Relaxed structures from a DFT study of these cases:
- bulk polar (Pca21) HfO2; stress-free
- bulk rock-salt TiN; stress-free
- a shorted capacitor of polar (Pca21) HfO2 (001) between Ti-ended TiN(111) electrodes; 4 cation planes thick, rock-salt TiN strained to fit the film, abrupt single-domain model

They can include metastable forms, forms that only their symmetry keeps from distorting, and reference structures, such as a clean host or a free molecule. Many lattices were held, and may come from another functional. Learned potentials proposed many of the starting structures, and made any amorphous part.

A periodic stack of film and electrode (24 Hf, 30 N, 48 O and 40 Ti atoms), relaxed in r2SCAN+rVV10 with its third lattice vector free:
142
Lattice="5.2214 0 0 0 15.0354 0 0.6536 -1.4313 19.9516" pbc="T T T"
Hf 2.598 7.73 0.038
Hf 5.198 5.073 0.085
O 3.468 1.079 0.646
O 0.856 11.737 0.593
O 3.479 11.047 0.678
O 0.841 1.76 0.842
O 3.475 6.105 0.815
O 0.863 6.709 0.756
O 4.119 13.721 1.03
O 1.493 14.156 1.011
O 1.497 9.118 1.113
O 4.102 3.706 1.197
O 4.116 8.706 1.214
O 1.519 4.105 1.276
Hf 0.256 12.731 2.346
Hf 2.852 0.088 2.367
Hf 0.258 7.729 2.481
Hf 2.901 10.084 2.462
Hf 0.299 2.744 2.563
Hf 2.905 5.086 2.568
O 2.015 11.798 3.046
O 4.593 1.022 3.148
O 4.647 11.051 3.105
O 2.074 1.766 3.187
O 4.702 6.02 3.207
O 2.015 6.81 3.201
O 3.887 13.713 3.623
O 1.286 14.114 3.602
O 3.934 8.699 3.734
O 1.301 9.139 3.718
O 3.977 3.675 3.787
O 1.372 4.142 3.83
Hf 5.092 -0.049 4.889
Hf 2.492 12.726 4.904
Hf 2.528 2.744 5.049
Hf 2.474 7.858 4.997
Hf 5.084 10.089 4.999
Hf 5.116 5.05 5.087
O 3.403 6.113 5.448
O 0.846 1.648 5.455
O 3.31 11.004 5.492
O 0.751 11.8 5.571
O 3.644 1.225 5.923
O 1.014 6.558 6.003
O 3.967 13.727 6.218
O 1.395 14.146 6.18
O 3.914 3.815 6.322
O 3.975 8.697 6.275
O 1.31 9.115 6.319
O 1.294 3.928 6.37
Hf 5.182 2.389 7.207
Hf 2.525 5.375 7.248
Hf 0.253 12.781 7.441
Hf 2.755 -0.056 7.549
Hf 5.33 7.791 7.615
Hf 2.849 9.995 7.582
O 4.275 6.12 7.886
O 1.605 1.517 8.019
O 4.146 11.448 8.026
O 1.547 11.461 8.378
O 4.178 1.23 8.548
O 2.987 4.146 8.833
Ti 4.08 5.853 9.868
Ti 1.378 1.231 9.996
Ti 4.008 2.795 10.036
Ti 4 11.829 9.982
Ti 1.457 13.301 10.023
Ti 4.058 -0.237 10.08
Ti 1.454 4.276 10.075
Ti 1.447 7.34 10.105
Ti 4.016 8.811 10.109
Ti 1.408 10.309 10.067
N 2.266 2.753 11.135
N 4.872 4.302 11.127
N 2.301 -0.219 11.194
N 4.918 1.29 11.185
N 2.317 5.789 11.151
N 4.924 7.297 11.21
N 2.287 8.835 11.217
N 4.889 10.322 11.153
N 2.31 11.789 11.177
N 4.916 13.288 11.183
Ti 3.16 4.296 12.341
Ti 0.552 -0.238 12.363
Ti 3.151 1.3 12.369
Ti 0.573 2.769 12.361
Ti 0.532 5.808 12.352
Ti 3.177 7.289 12.358
Ti 0.551 8.811 12.407
Ti 3.173 10.314 12.394
Ti 0.555 11.811 12.362
Ti 3.159 13.308 12.363
N 4.029 -0.235 13.608
N 1.411 1.267 13.604
N 4.02 2.774 13.598
N 1.422 4.289 13.582
N 4.042 5.799 13.587
N 1.43 7.308 13.603
N 4.03 8.806 13.637
N 1.422 10.308 13.635
N 4.04 11.813 13.62
N 1.427 13.302 13.614
Ti 4.909 1.265 14.843
Ti 2.254 2.779 14.84
Ti 4.899 4.27 14.807
Ti 2.289 5.793 14.826
Ti 4.924 7.303 14.85
Ti 2.296 -0.228 14.854
Ti 2.305 8.807 14.887
Ti 4.914 10.311 14.885
Ti 2.29 11.805 14.875
Ti 4.906 13.311 14.874
N 0.53 -0.229 16.042
N 0.527 2.781 16.02
N 3.187 4.292 15.993
N 0.582 5.781 15.995
N 3.121 1.271 16.061
N 3.157 7.302 16.062
N 0.549 8.811 16.066
N 3.146 10.299 16.073
N 0.589 11.812 16.098
N 3.191 13.291 16.068
Ti 4.033 2.781 17.117
Ti 1.438 4.303 17.086
Ti 4.09 5.799 17.093
Ti 3.977 -0.236 17.204
Ti 1.294 1.259 17.197
Ti 1.378 7.288 17.196
Ti 4.052 8.809 17.225
Ti 1.429 10.302 17.224
Ti 4.069 11.77 17.156
Ti 1.464 13.361 17.161
O 4.975 4.266 18.304
O 2.376 5.716 18.263
O 2.264 -0.117 18.451
O 4.722 1.38 18.481
O 2.113 2.747 18.57
O 4.738 7.208 18.55
Hf 5.844 -1.281 19.906
Hf 3.13 1.272 19.91
Hf 5.8 8.656 19.892
Hf 3.236 11.248 19.887
